Relaxed surfaces of Mg5Co2Ti7N14 (C2/m)

Miller indices refer to the conventional cell with roughly a = 36.4 Å, b = 3.0 Å, c = 6.0 Å, beta = 125.1°. A slab's termination, or an adsorbate's site, needn't be the most stable one. Unless it was free, the lattice is the bulk crystal's, which may come from another functional.

A (100) slab (8 Co, 20 Mg, 56 N and 28 Ti atoms, net moment 4 μB), relaxed in r2SCAN with the first 64 atoms held:
112
Lattice="6.0025 0 0 0 12.0481 0 0 0 27.6081" pbc="T T F"
N 1.503 10.594 6.072
N 4.504 10.594 6.072
N 1.503 1.433 6.164
N 4.505 1.433 6.164
N 1.502 4.328 6.155
N 4.503 4.328 6.155
N 1.5 7.202 6.206
N 4.501 7.202 6.206
Co 0.003 9.233 6.199
Co 3.004 9.233 6.199
Co 0.003 2.963 6.254
Co 3.004 2.963 6.254
Ti 3 5.783 6.306
Ti 6.002 5.783 6.306
Ti 3 12.013 6.279
Ti 6.001 12.013 6.279
Ti 1.501 7.549 8.129
Ti 4.502 7.549 8.129
N 0 0.056 8.178
N 3.001 0.056 8.178
Ti 1.502 1.626 8.187
Ti 4.503 1.626 8.187
N 3 6.024 8.213
N 6.001 6.024 8.213
N 0 8.95 8.239
N 3.001 8.95 8.239
N 0 2.955 8.319
N 3.002 2.955 8.319
Co 1.498 4.488 8.328
Co 4.5 4.488 8.328
Co 1.501 10.527 8.269
Co 4.502 10.527 8.269
N 1.501 1.584 10.316
N 4.502 1.584 10.316
N 1.501 7.608 10.316
N 4.502 7.608 10.316
Ti 0 3.011 10.371
Ti 3.001 3.011 10.371
N 1.501 4.437 10.444
N 4.502 4.437 10.444
Mg 0 6.019 10.377
Mg 3.001 6.019 10.377
Ti 0 9.035 10.371
Ti 3.001 9.035 10.371
N 1.501 10.461 10.444
N 4.502 10.461 10.444
Mg 0 12.043 10.377
Mg 3.001 12.043 10.377
Mg 1.501 1.475 12.517
Mg 4.502 1.475 12.517
N 0 3.053 12.455
N 3.001 3.053 12.455
Ti 1.501 4.486 12.518
Ti 4.502 4.486 12.518
Mg 1.501 7.499 12.517
Mg 4.502 7.499 12.517
N 0 9.077 12.455
N 3.001 9.077 12.455
Ti 1.501 10.51 12.518
Ti 4.502 10.51 12.518
N 0 5.912 12.583
N 3.001 5.912 12.583
N 0 11.936 12.583
N 3.001 11.936 12.583
N 1.5 4.531 14.597
N 4.501 4.531 14.597
Ti 3 5.98 14.641
Ti 6.001 5.98 14.641
N 1.5 10.554 14.595
N 4.501 10.554 14.595
Ti 3 12.005 14.642
Ti 6.001 12.005 14.642
N 1.504 1.363 14.726
N 4.505 1.363 14.726
Mg 3.001 2.945 14.671
Mg 6.002 2.945 14.671
N 1.504 7.388 14.726
N 4.505 7.388 14.726
Mg 3 8.968 14.672
Mg 6.002 8.968 14.672
N 3 6.011 16.749
N 6.001 6.011 16.749
N 3 12.034 16.748
N 6.001 12.034 16.748
Mg 1.49 4.432 16.79
Mg 4.492 4.432 16.79
Mg 1.49 10.455 16.791
Mg 4.491 10.455 16.791
Ti 1.525 1.349 16.866
Ti 4.526 1.349 16.866
N 2.98 2.86 16.886
N 5.981 2.86 16.886
Ti 1.525 7.373 16.865
Ti 4.526 7.373 16.865
N 2.98 8.884 16.886
N 5.981 8.884 16.886
Ti 2.949 2.963 18.826
Ti 5.951 2.963 18.826
Ti 2.949 8.987 18.827
Ti 5.95 8.987 18.827
N 1.535 1.467 18.875
N 4.536 1.467 18.875
N 1.535 7.491 18.876
N 4.537 7.491 18.876
N 1.515 4.295 19.017
N 4.516 4.295 19.017
Mg 0.023 5.887 18.991
Mg 3.024 5.887 18.991
N 1.516 10.32 19.018
N 4.517 10.32 19.018
Mg 0.023 11.91 18.991
Mg 3.024 11.91 18.991

A (100) slab (8 Co, 20 Mg, 56 N and 28 Ti atoms, net moment 4 μB), relaxed in r2SCAN with the first 64 atoms held:
112
Lattice="6.0025 0 0 0 12.0481 0 0 0 27.6081" pbc="T T F"
N 1.518 4.293 6.091
N 4.52 4.293 6.091
Mg 0.026 5.885 6.116
Mg 3.027 5.885 6.116
N 1.519 10.317 6.091
N 4.52 10.317 6.091
Mg 0.026 11.909 6.116
Mg 3.027 11.909 6.116
N 1.537 1.465 6.232
N 4.538 1.465 6.232
N 1.537 7.49 6.232
N 4.538 7.49 6.232
Ti 2.944 2.957 6.278
Ti 5.945 2.957 6.278
Ti 2.944 8.98 6.278
Ti 5.945 8.98 6.278
N 2.978 2.856 8.222
N 5.98 2.856 8.222
N 2.978 8.88 8.222
N 5.979 8.88 8.222
Ti 1.525 1.354 8.253
Ti 4.526 1.354 8.253
Mg 1.49 4.427 8.309
Mg 4.491 4.427 8.309
Ti 1.525 7.378 8.253
Ti 4.526 7.378 8.253
Mg 1.49 10.45 8.308
Mg 4.491 10.45 8.308
N 2.999 6.005 8.36
N 6 6.005 8.36
N 2.999 12.029 8.361
N 6 12.029 8.361
N 1.501 1.366 10.38
N 4.502 1.366 10.38
Mg 0 2.949 10.446
Mg 3.001 2.949 10.446
Ti 0 5.961 10.446
Ti 3.001 5.961 10.446
N 1.501 7.39 10.38
N 4.502 7.39 10.38
Mg 0 8.973 10.446
Mg 3.001 8.973 10.446
Ti 0 11.985 10.446
Ti 3.001 11.985 10.446
N 1.501 4.532 10.512
N 4.502 4.532 10.512
N 1.501 10.556 10.512
N 4.502 10.556 10.512
N 0 5.912 12.525
N 3.001 5.912 12.525
N 0 11.936 12.525
N 3.001 11.936 12.525
Mg 1.501 1.475 12.591
Mg 4.502 1.475 12.591
Ti 1.501 4.486 12.59
Ti 4.502 4.486 12.59
Mg 1.501 7.499 12.591
Mg 4.502 7.499 12.591
Ti 1.501 10.51 12.59
Ti 4.502 10.51 12.59
N 0 3.053 12.654
N 3.001 3.053 12.654
N 0 9.077 12.654
N 3.001 9.077 12.654
N 1.501 4.445 14.639
N 4.502 4.445 14.639
Ti 3.001 2.999 14.696
Ti 6.002 2.999 14.696
Mg 0 6.029 14.73
Mg 3.001 6.029 14.73
Ti 0 9.017 14.74
Ti 3.001 9.017 14.74
N 1.5 10.462 14.682
N 4.502 10.462 14.682
N 1.501 1.583 14.784
N 4.502 1.583 14.784
N 1.5 7.613 14.803
N 4.502 7.613 14.803
Mg 0 12.042 14.752
Mg 3.001 12.042 14.752
N 0 2.961 16.773
N 3.001 2.961 16.773
Co 1.499 4.489 16.762
Co 4.5 4.489 16.762
Co 1.5 10.53 16.841
Co 4.502 10.53 16.841
N -0.001 0.063 16.933
N 3.001 0.063 16.933
Ti 1.501 1.642 16.918
Ti 4.502 1.642 16.918
N 3 6.021 16.894
N 6.002 6.021 16.894
N 0 8.946 16.878
N 3.001 8.946 16.878
Ti 1.501 7.548 16.997
Ti 4.502 7.548 16.997
Co 0.001 2.961 18.845
Co 3.002 2.961 18.845
Ti 0 5.77 18.801
Ti 3.001 5.77 18.801
Ti 3 12.025 18.827
Ti 6.001 12.025 18.827
N 1.501 1.446 18.94
N 4.503 1.446 18.94
N 1.501 4.322 18.947
N 4.502 4.322 18.947
N 1.5 7.192 18.907
N 4.501 7.192 18.907
Co 0 9.251 18.912
Co 3.001 9.251 18.912
N 1.501 10.607 19.038
N 4.502 10.607 19.038

A (100) slab with H added as an adsorbate (8 Co, 1 H, 20 Mg, 56 N and 28 Ti atoms, net moment 3 μB), relaxed in r2SCAN with the first 64 atoms held:
113
Lattice="6.0025 0 0 0 12.0481 0 0 0 27.6081" pbc="T T F"
N 1.518 4.293 6.091
N 4.52 4.293 6.091
Mg 0.026 5.885 6.116
Mg 3.027 5.885 6.116
N 1.519 10.317 6.091
N 4.52 10.317 6.091
Mg 0.026 11.909 6.116
Mg 3.027 11.909 6.116
N 1.537 1.465 6.232
N 4.538 1.465 6.232
N 1.537 7.49 6.232
N 4.538 7.49 6.232
Ti 2.944 2.957 6.278
Ti 5.945 2.957 6.278
Ti 2.944 8.98 6.278
Ti 5.945 8.98 6.278
N 2.978 2.856 8.222
N 5.98 2.856 8.222
N 2.978 8.88 8.222
N 5.979 8.88 8.222
Ti 1.525 1.354 8.253
Ti 4.526 1.354 8.253
Mg 1.49 4.427 8.309
Mg 4.491 4.427 8.309
Ti 1.525 7.378 8.253
Ti 4.526 7.378 8.253
Mg 1.49 10.45 8.308
Mg 4.491 10.45 8.308
N 2.999 6.005 8.36
N 6 6.005 8.36
N 2.999 12.029 8.361
N 6 12.029 8.361
N 1.501 1.366 10.38
N 4.502 1.366 10.38
Mg 0 2.949 10.446
Mg 3.001 2.949 10.446
Ti 0 5.961 10.446
Ti 3.001 5.961 10.446
N 1.501 7.39 10.38
N 4.502 7.39 10.38
Mg 0 8.973 10.446
Mg 3.001 8.973 10.446
Ti 0 11.985 10.446
Ti 3.001 11.985 10.446
N 1.501 4.532 10.512
N 4.502 4.532 10.512
N 1.501 10.556 10.512
N 4.502 10.556 10.512
N 0 5.912 12.525
N 3.001 5.912 12.525
N 0 11.936 12.525
N 3.001 11.936 12.525
Mg 1.501 1.475 12.591
Mg 4.502 1.475 12.591
Ti 1.501 4.486 12.59
Ti 4.502 4.486 12.59
Mg 1.501 7.499 12.591
Mg 4.502 7.499 12.591
Ti 1.501 10.51 12.59
Ti 4.502 10.51 12.59
N 0 3.053 12.654
N 3.001 3.053 12.654
N 0 9.077 12.654
N 3.001 9.077 12.654
N 1.501 4.444 14.627
N 4.502 4.443 14.625
Mg 3.004 0.008 14.746
Mg 5.999 0.008 14.746
Ti 0 3.028 14.705
Ti 3.001 3.028 14.705
Mg 0.011 6.017 14.727
Mg 2.99 6.018 14.726
N 1.5 10.455 14.689
N 4.501 10.459 14.683
N 1.501 1.577 14.787
N 4.502 1.576 14.785
N 1.5 7.62 14.792
Ti 0.028 9.032 14.753
Ti 2.974 9.034 14.753
N 4.502 7.601 14.86
N 3.008 2.947 16.767
N 5.995 2.947 16.767
Co 1.503 4.501 16.774
Co 4.499 4.513 16.77
Co 1.5 10.549 16.834
Co 4.502 10.547 16.828
N 0.004 0.053 16.925
N 2.998 0.053 16.925
Ti 4.502 1.648 16.878
Ti 1.501 1.66 16.883
N 3.018 6.031 16.888
N 5.986 6.03 16.889
Ti 4.502 7.557 16.883
N 3.005 8.934 16.888
N 5.998 8.934 16.888
Ti 1.501 7.462 17.05
Ti 0 0.01 18.819
Ti 3.001 0.011 18.819
Ti 0.028 5.633 18.774
Ti 2.972 5.634 18.775
N 1.501 1.44 18.946
N 4.502 1.437 18.949
Co 3.007 2.885 18.854
Co 5.996 2.885 18.853
N 1.501 4.239 18.924
N 4.502 4.244 18.93
N 1.5 7.077 18.923
Co 0.022 9.348 18.861
Co 2.981 9.352 18.86
N 4.502 7.117 19.034
N 4.503 10.611 19.038
N 1.501 10.629 19.054
H 4.497 7.553 19.957

A (100) slab with H added as an adsorbate (8 Co, 1 H, 20 Mg, 56 N and 28 Ti atoms, net moment 3.3 μB), relaxed in r2SCAN with the first 64 atoms held:
113
Lattice="6.0025 0 0 0 12.0481 0 0 0 27.6081" pbc="T T F"
N 1.503 10.594 6.072
N 4.504 10.594 6.072
N 1.503 1.433 6.164
N 4.505 1.433 6.164
N 1.502 4.328 6.155
N 4.503 4.328 6.155
N 1.5 7.202 6.206
N 4.501 7.202 6.206
Co 0.003 9.233 6.199
Co 3.004 9.233 6.199
Co 0.003 2.963 6.254
Co 3.004 2.963 6.254
Ti 3 5.783 6.306
Ti 6.002 5.783 6.306
Ti 3 12.013 6.279
Ti 6.001 12.013 6.279
Ti 1.501 7.549 8.129
Ti 4.502 7.549 8.129
N 0 0.056 8.178
N 3.001 0.056 8.178
Ti 1.502 1.626 8.187
Ti 4.503 1.626 8.187
N 3 6.024 8.213
N 6.001 6.024 8.213
N 0 8.95 8.239
N 3.001 8.95 8.239
N 0 2.955 8.319
N 3.002 2.955 8.319
Co 1.498 4.488 8.328
Co 4.5 4.488 8.328
Co 1.501 10.527 8.269
Co 4.502 10.527 8.269
N 1.501 1.584 10.316
N 4.502 1.584 10.316
N 1.501 7.608 10.316
N 4.502 7.608 10.316
Ti 0 3.011 10.371
Ti 3.001 3.011 10.371
N 1.501 4.437 10.444
N 4.502 4.437 10.444
Mg 0 6.019 10.377
Mg 3.001 6.019 10.377
Ti 0 9.035 10.371
Ti 3.001 9.035 10.371
N 1.501 10.461 10.444
N 4.502 10.461 10.444
Mg 0 12.043 10.377
Mg 3.001 12.043 10.377
Mg 1.501 1.475 12.517
Mg 4.502 1.475 12.517
N 0 3.053 12.455
N 3.001 3.053 12.455
Ti 1.501 4.486 12.518
Ti 4.502 4.486 12.518
Mg 1.501 7.499 12.517
Mg 4.502 7.499 12.517
N 0 9.077 12.455
N 3.001 9.077 12.455
Ti 1.501 10.51 12.518
Ti 4.502 10.51 12.518
N 0 5.912 12.583
N 3.001 5.912 12.583
N 0 11.936 12.583
N 3.001 11.936 12.583
N 1.498 4.547 14.629
N 4.5 4.543 14.617
Ti 0.013 5.949 14.604
Ti 2.986 5.95 14.605
N 1.5 10.557 14.614
N 4.502 10.561 14.613
Ti 0.002 11.998 14.621
Ti 3.003 11.998 14.621
N 1.502 1.371 14.74
N 4.503 1.37 14.745
Mg 2.999 2.944 14.664
Mg 5.999 2.944 14.663
N 1.501 7.401 14.744
Mg 0.006 8.985 14.651
Mg 2.996 8.986 14.651
N 4.502 7.418 14.754
Ti 4.506 7.357 16.729
Ti 1.519 1.356 16.843
Ti 4.52 1.363 16.831
Mg 1.489 4.434 16.805
Mg 4.49 4.435 16.797
N 3.009 6.028 16.765
N 5.993 6.028 16.766
Ti 1.504 7.367 16.829
Mg 1.5 10.477 16.764
Mg 4.502 10.472 16.795
N 0.004 12.027 16.775
N 2.994 12.027 16.775
N 2.98 2.864 16.886
N 5.977 2.864 16.886
N 0.007 8.902 16.91
N 2.991 8.903 16.911
Ti 2.94 2.959 18.825
Ti 5.943 2.962 18.825
Ti 3.071 8.891 18.808
Ti 5.93 8.895 18.81
N 1.529 1.489 18.886
N 4.529 1.484 18.889
N 1.505 7.521 18.897
N 4.506 7.518 18.94
N 1.515 4.312 19.018
N 4.517 4.313 19.019
Mg 0.012 5.877 18.996
Mg 3.011 5.876 18.995
N 4.507 10.301 19.025
Mg 3.046 11.953 18.971
Mg 5.991 11.954 18.97
N 1.507 10.391 19.221
H 1.505 10.376 20.249

A (100) slab (8 Co, 20 Mg, 56 N and 28 Ti atoms, net moment 2 μB), relaxed in r2SCAN with the first 64 atoms held:
112
Lattice="6.0025 0 0 0 12.0481 0 0 0 27.6081" pbc="T T F"
N 1.518 4.293 6.091
N 4.52 4.293 6.091
Mg 0.026 5.885 6.116
Mg 3.027 5.885 6.116
N 1.519 10.317 6.091
N 4.52 10.317 6.091
Mg 0.026 11.909 6.116
Mg 3.027 11.909 6.116
N 1.537 1.465 6.232
N 4.538 1.465 6.232
N 1.537 7.49 6.232
N 4.538 7.49 6.232
Ti 2.944 2.957 6.278
Ti 5.945 2.957 6.278
Ti 2.944 8.98 6.278
Ti 5.945 8.98 6.278
N 2.978 2.856 8.222
N 5.98 2.856 8.222
N 2.978 8.88 8.222
N 5.979 8.88 8.222
Ti 1.525 1.354 8.253
Ti 4.526 1.354 8.253
Mg 1.49 4.427 8.309
Mg 4.491 4.427 8.309
Ti 1.525 7.378 8.253
Ti 4.526 7.378 8.253
Mg 1.49 10.45 8.308
Mg 4.491 10.45 8.308
N 2.999 6.005 8.36
N 6 6.005 8.36
N 2.999 12.029 8.361
N 6 12.029 8.361
N 1.501 1.366 10.38
N 4.502 1.366 10.38
Mg 0 2.949 10.446
Mg 3.001 2.949 10.446
Ti 0 5.961 10.446
Ti 3.001 5.961 10.446
N 1.501 7.39 10.38
N 4.502 7.39 10.38
Mg 0 8.973 10.446
Mg 3.001 8.973 10.446
Ti 0 11.985 10.446
Ti 3.001 11.985 10.446
N 1.501 4.532 10.512
N 4.502 4.532 10.512
N 1.501 10.556 10.512
N 4.502 10.556 10.512
N 0 5.912 12.525
N 3.001 5.912 12.525
N 0 11.936 12.525
N 3.001 11.936 12.525
Mg 1.501 1.475 12.591
Mg 4.502 1.475 12.591
Ti 1.501 4.486 12.59
Ti 4.502 4.486 12.59
Mg 1.501 7.499 12.591
Mg 4.502 7.499 12.591
Ti 1.501 10.51 12.59
Ti 4.502 10.51 12.59
N 0 3.053 12.654
N 3.001 3.053 12.654
N 0 9.077 12.654
N 3.001 9.077 12.654
N 4.502 4.444 14.625
Ti 3.002 3.004 14.708
Ti 5.997 3.003 14.708
N 1.501 4.448 14.684
Mg 0.004 6.025 14.725
Mg 2.998 6.026 14.725
Ti 0.002 9.017 14.735
Ti 2.998 9.02 14.735
N 1.501 10.46 14.679
N 4.502 10.46 14.681
Mg 0.002 12.045 14.749
Mg 3 12.046 14.749
N 1.501 1.582 14.784
N 4.502 1.574 14.779
N 1.501 7.611 14.798
N 4.503 7.613 14.802
N 3.018 2.966 16.749
N 5.983 2.964 16.749
Co 4.501 4.52 16.748
Co 1.501 4.437 16.768
Co 1.501 10.536 16.834
Co 4.503 10.527 16.833
N 0.001 0.062 16.924
N 2.999 0.062 16.924
Ti 4.501 1.628 16.903
Ti 1.5 1.672 16.908
N 0.001 6.001 16.868
N 3.004 6.005 16.868
N 0.004 8.935 16.874
N 2.999 8.934 16.874
Ti 1.501 7.529 16.986
Ti 4.501 7.564 16.97
N 1.5 4.25 18.745
Ti 3.021 5.756 18.747
Ti 5.985 5.754 18.747
Co 3.006 2.922 18.828
Co 5.997 2.922 18.828
Ti 0 12.027 18.816
Ti 2.999 12.028 18.816
N 1.5 1.441 18.938
N 4.501 1.427 18.938
N 4.502 4.305 18.926
N 1.501 7.144 18.886
N 4.503 7.165 18.881
Co 0.001 9.256 18.903
Co 3.002 9.261 18.902
N 1.5 10.598 19.033
N 4.502 10.598 19.022

A (100) slab with OH added as an adsorbate (8 Co, 1 H, 20 Mg, 56 N, 1 O and 28 Ti atoms, net moment 3 μB), relaxed in r2SCAN with the first 64 atoms held:
114
Lattice="6.0025 0 0 0 12.0481 0 0 0 27.6081" pbc="T T F"
N 1.518 4.293 6.091
N 4.52 4.293 6.091
Mg 0.026 5.885 6.116
Mg 3.027 5.885 6.116
N 1.519 10.317 6.091
N 4.52 10.317 6.091
Mg 0.026 11.909 6.116
Mg 3.027 11.909 6.116
N 1.537 1.465 6.232
N 4.538 1.465 6.232
N 1.537 7.49 6.232
N 4.538 7.49 6.232
Ti 2.944 2.957 6.278
Ti 5.945 2.957 6.278
Ti 2.944 8.98 6.278
Ti 5.945 8.98 6.278
N 2.978 2.856 8.222
N 5.98 2.856 8.222
N 2.978 8.88 8.222
N 5.979 8.88 8.222
Ti 1.525 1.354 8.253
Ti 4.526 1.354 8.253
Mg 1.49 4.427 8.309
Mg 4.491 4.427 8.309
Ti 1.525 7.378 8.253
Ti 4.526 7.378 8.253
Mg 1.49 10.45 8.308
Mg 4.491 10.45 8.308
N 2.999 6.005 8.36
N 6 6.005 8.36
N 2.999 12.029 8.361
N 6 12.029 8.361
N 1.501 1.366 10.38
N 4.502 1.366 10.38
Mg 0 2.949 10.446
Mg 3.001 2.949 10.446
Ti 0 5.961 10.446
Ti 3.001 5.961 10.446
N 1.501 7.39 10.38
N 4.502 7.39 10.38
Mg 0 8.973 10.446
Mg 3.001 8.973 10.446
Ti 0 11.985 10.446
Ti 3.001 11.985 10.446
N 1.501 4.532 10.512
N 4.502 4.532 10.512
N 1.501 10.556 10.512
N 4.502 10.556 10.512
N 0 5.912 12.525
N 3.001 5.912 12.525
N 0 11.936 12.525
N 3.001 11.936 12.525
Mg 1.501 1.475 12.591
Mg 4.502 1.475 12.591
Ti 1.501 4.486 12.59
Ti 4.502 4.486 12.59
Mg 1.501 7.499 12.591
Mg 4.502 7.499 12.591
Ti 1.501 10.51 12.59
Ti 4.502 10.51 12.59
N 0 3.053 12.654
N 3.001 3.053 12.654
N 0 9.077 12.654
N 3.001 9.077 12.654
N 4.519 4.443 14.639
Mg 0.003 0.006 14.735
Ti 2.94 2.993 14.739
Ti 5.929 3.009 14.699
N 1.512 4.444 14.654
Mg 0.008 6.023 14.73
Mg 3.007 6.01 14.732
Ti 3.031 9.002 14.733
N 1.491 10.462 14.693
N 4.505 10.457 14.685
N 1.522 1.578 14.785
N 4.516 1.575 14.774
N 1.504 7.601 14.807
N 4.493 7.603 14.809
Ti 0.027 9.065 14.752
Mg 3.009 12.038 14.751
N 3.02 2.944 16.785
N 5.989 2.959 16.773
Co 1.476 4.442 16.787
Co 4.488 4.508 16.801
N 0.005 8.924 16.844
N 3.005 8.943 16.824
N 0.011 0.087 16.932
N 2.995 0.072 16.923
Ti 1.432 1.531 16.9
Ti 4.532 1.575 16.919
N 2.999 6.02 16.905
N 5.99 6.026 16.898
Ti 1.51 7.603 16.92
Ti 4.514 7.584 16.939
Co 1.443 10.597 16.888
Co 4.55 10.588 16.876
Co 0.047 2.977 18.838
Ti 5.996 5.818 18.783
Ti 2.981 5.865 18.797
Ti 2.958 12.041 18.805
N 4.499 1.419 18.925
N 1.623 1.569 18.918
Co 3.045 3.01 18.871
N 4.502 4.318 18.946
N 1.5 7.265 18.93
N 4.507 7.25 18.911
Co 0.191 9.022 18.929
Co 2.978 9.128 18.894
N 1.528 10.535 18.919
N 1.509 4.383 18.95
N 4.495 10.58 19.015
Ti 5.848 11.925 19.208
O 0.084 0.002 21.027
H 0.646 0.667 21.433

A (100) slab with OH added as an adsorbate (8 Co, 1 H, 20 Mg, 56 N, 1 O and 28 Ti atoms, net moment 5 μB), relaxed in r2SCAN with the first 64 atoms held:
114
Lattice="6.0025 0 0 0 12.0481 0 0 0 27.6081" pbc="T T F"
N 1.518 4.293 6.091
N 4.52 4.293 6.091
Mg 0.026 5.885 6.116
Mg 3.027 5.885 6.116
N 1.519 10.317 6.091
N 4.52 10.317 6.091
Mg 0.026 11.909 6.116
Mg 3.027 11.909 6.116
N 1.537 1.465 6.232
N 4.538 1.465 6.232
N 1.537 7.49 6.232
N 4.538 7.49 6.232
Ti 2.944 2.957 6.278
Ti 5.945 2.957 6.278
Ti 2.944 8.98 6.278
Ti 5.945 8.98 6.278
N 2.978 2.856 8.222
N 5.98 2.856 8.222
N 2.978 8.88 8.222
N 5.979 8.88 8.222
Ti 1.525 1.354 8.253
Ti 4.526 1.354 8.253
Mg 1.49 4.427 8.309
Mg 4.491 4.427 8.309
Ti 1.525 7.378 8.253
Ti 4.526 7.378 8.253
Mg 1.49 10.45 8.308
Mg 4.491 10.45 8.308
N 2.999 6.005 8.36
N 6 6.005 8.36
N 2.999 12.029 8.361
N 6 12.029 8.361
N 1.501 1.366 10.38
N 4.502 1.366 10.38
Mg 0 2.949 10.446
Mg 3.001 2.949 10.446
Ti 0 5.961 10.446
Ti 3.001 5.961 10.446
N 1.501 7.39 10.38
N 4.502 7.39 10.38
Mg 0 8.973 10.446
Mg 3.001 8.973 10.446
Ti 0 11.985 10.446
Ti 3.001 11.985 10.446
N 1.501 4.532 10.512
N 4.502 4.532 10.512
N 1.501 10.556 10.512
N 4.502 10.556 10.512
N 0 5.912 12.525
N 3.001 5.912 12.525
N 0 11.936 12.525
N 3.001 11.936 12.525
Mg 1.501 1.475 12.591
Mg 4.502 1.475 12.591
Ti 1.501 4.486 12.59
Ti 4.502 4.486 12.59
Mg 1.501 7.499 12.591
Mg 4.502 7.499 12.591
Ti 1.501 10.51 12.59
Ti 4.502 10.51 12.59
N 0 3.053 12.654
N 3.001 3.053 12.654
N 0 9.077 12.654
N 3.001 9.077 12.654
N 1.52 4.439 14.622
N 4.525 4.448 14.646
Ti 2.944 2.982 14.671
Ti 5.958 3.034 14.704
Mg 0.02 6.035 14.739
Mg 3.022 6.029 14.737
N 1.526 10.46 14.693
N 4.535 10.462 14.692
Mg 0.026 12.042 14.743
N 1.537 1.572 14.776
N 4.526 1.579 14.781
N 1.525 7.611 14.813
N 4.529 7.611 14.806
Ti 2.925 9.009 14.753
Ti 5.924 9.017 14.751
Mg 3.031 12.029 14.754
N 0.03 2.943 16.76
N 2.997 2.966 16.763
Co 4.432 4.39 16.769
Co 1.517 4.536 16.755
N 0.02 0.071 16.918
N 3.031 0.062 16.917
Ti 1.516 1.634 16.89
Ti 4.53 1.642 16.881
N 2.987 6.022 16.887
N 6.001 5.998 16.891
N 0.001 8.931 16.943
N 3.008 8.947 16.892
Co 1.486 10.506 16.855
Co 4.547 10.509 16.86
Ti 4.518 7.519 17.022
Ti 1.499 7.563 17.027
Ti 0.031 0.014 18.813
Ti 3.029 0.005 18.798
Co 0.032 2.934 18.837
Co 3.036 2.95 18.813
Ti 0.003 5.717 18.787
Ti 2.993 5.751 18.789
N 4.527 1.443 18.924
N 1.538 1.452 18.923
N 1.519 4.283 18.925
N 4.533 4.278 18.935
N 1.519 7.135 18.915
N 4.497 7.125 18.894
Co 3.003 9.282 18.894
N 1.523 10.636 18.983
N 4.529 10.615 18.989
Co 5.991 9.287 19.223
O 0.04 8.84 20.967
H 0.566 8.045 21.112

A (100) slab (8 Co, 20 Mg, 56 N and 28 Ti atoms, net moment 2 μB), relaxed in r2SCAN with the first 64 atoms held:
112
Lattice="6.0025 0 0 0 12.0481 0 0 0 27.6081" pbc="T T F"
N 1.518 4.293 6.091
N 4.52 4.293 6.091
Mg 0.026 5.885 6.116
Mg 3.027 5.885 6.116
N 1.519 10.317 6.091
N 4.52 10.317 6.091
Mg 0.026 11.909 6.116
Mg 3.027 11.909 6.116
N 1.537 1.465 6.232
N 4.538 1.465 6.232
N 1.537 7.49 6.232
N 4.538 7.49 6.232
Ti 2.944 2.957 6.278
Ti 5.945 2.957 6.278
Ti 2.944 8.98 6.278
Ti 5.945 8.98 6.278
N 2.978 2.856 8.222
N 5.98 2.856 8.222
N 2.978 8.88 8.222
N 5.979 8.88 8.222
Ti 1.525 1.354 8.253
Ti 4.526 1.354 8.253
Mg 1.49 4.427 8.309
Mg 4.491 4.427 8.309
Ti 1.525 7.378 8.253
Ti 4.526 7.378 8.253
Mg 1.49 10.45 8.308
Mg 4.491 10.45 8.308
N 2.999 6.005 8.36
N 6 6.005 8.36
N 2.999 12.029 8.361
N 6 12.029 8.361
N 1.501 1.366 10.38
N 4.502 1.366 10.38
Mg 0 2.949 10.446
Mg 3.001 2.949 10.446
Ti 0 5.961 10.446
Ti 3.001 5.961 10.446
N 1.501 7.39 10.38
N 4.502 7.39 10.38
Mg 0 8.973 10.446
Mg 3.001 8.973 10.446
Ti 0 11.985 10.446
Ti 3.001 11.985 10.446
N 1.501 4.532 10.512
N 4.502 4.532 10.512
N 1.501 10.556 10.512
N 4.502 10.556 10.512
N 0 5.912 12.525
N 3.001 5.912 12.525
N 0 11.936 12.525
N 3.001 11.936 12.525
Mg 1.501 1.475 12.591
Mg 4.502 1.475 12.591
Ti 1.501 4.486 12.59
Ti 4.502 4.486 12.59
Mg 1.501 7.499 12.591
Mg 4.502 7.499 12.591
Ti 1.501 10.51 12.59
Ti 4.502 10.51 12.59
N 0 3.053 12.654
N 3.001 3.053 12.654
N 0 9.077 12.654
N 3.001 9.077 12.654
N 4.509 4.437 14.644
Ti 2.957 3.024 14.73
Ti 5.948 2.975 14.694
N 1.516 4.445 14.665
Mg 3 6.023 14.739
Mg 6.002 6.021 14.735
Ti 0.044 9.04 14.73
Ti 3.045 9.016 14.726
N 1.489 10.464 14.669
N 4.495 10.463 14.672
Mg 0.004 12.044 14.75
Mg 3.002 -0.001 14.75
N 1.512 1.581 14.794
N 4.524 1.578 14.79
N 1.493 7.605 14.795
N 4.487 7.605 14.795
N 3.015 2.935 16.804
N 5.994 2.968 16.79
Co 1.435 4.434 16.804
Co 4.504 4.531 16.793
N 0.003 8.959 16.828
N 2.998 8.957 16.825
Co 1.506 10.531 16.833
Co 4.495 10.527 16.838
N 2.998 0.049 16.926
N 6.001 0.053 16.925
Ti 1.52 1.613 16.934
Ti 4.515 1.606 16.941
N 2.985 6.042 16.914
N 5.979 6.069 16.896
Ti 1.504 7.589 16.929
Ti 4.522 7.606 16.937
Ti 5.979 5.789 18.8
Ti 2.979 5.895 18.811
Ti 2.975 11.865 18.833
Ti 5.988 11.99 18.831
N 1.494 1.381 18.949
N 4.568 1.401 18.948
Co 3.039 2.929 18.923
Co 0.037 2.959 18.856
N 1.529 7.342 18.93
N 4.489 7.338 18.932
Co 0.03 8.991 18.928
Co 3.026 8.97 18.933
N 1.482 4.449 18.968
N 4.546 4.437 18.978
N 1.52 10.536 19.009
N 4.507 10.554 19.012
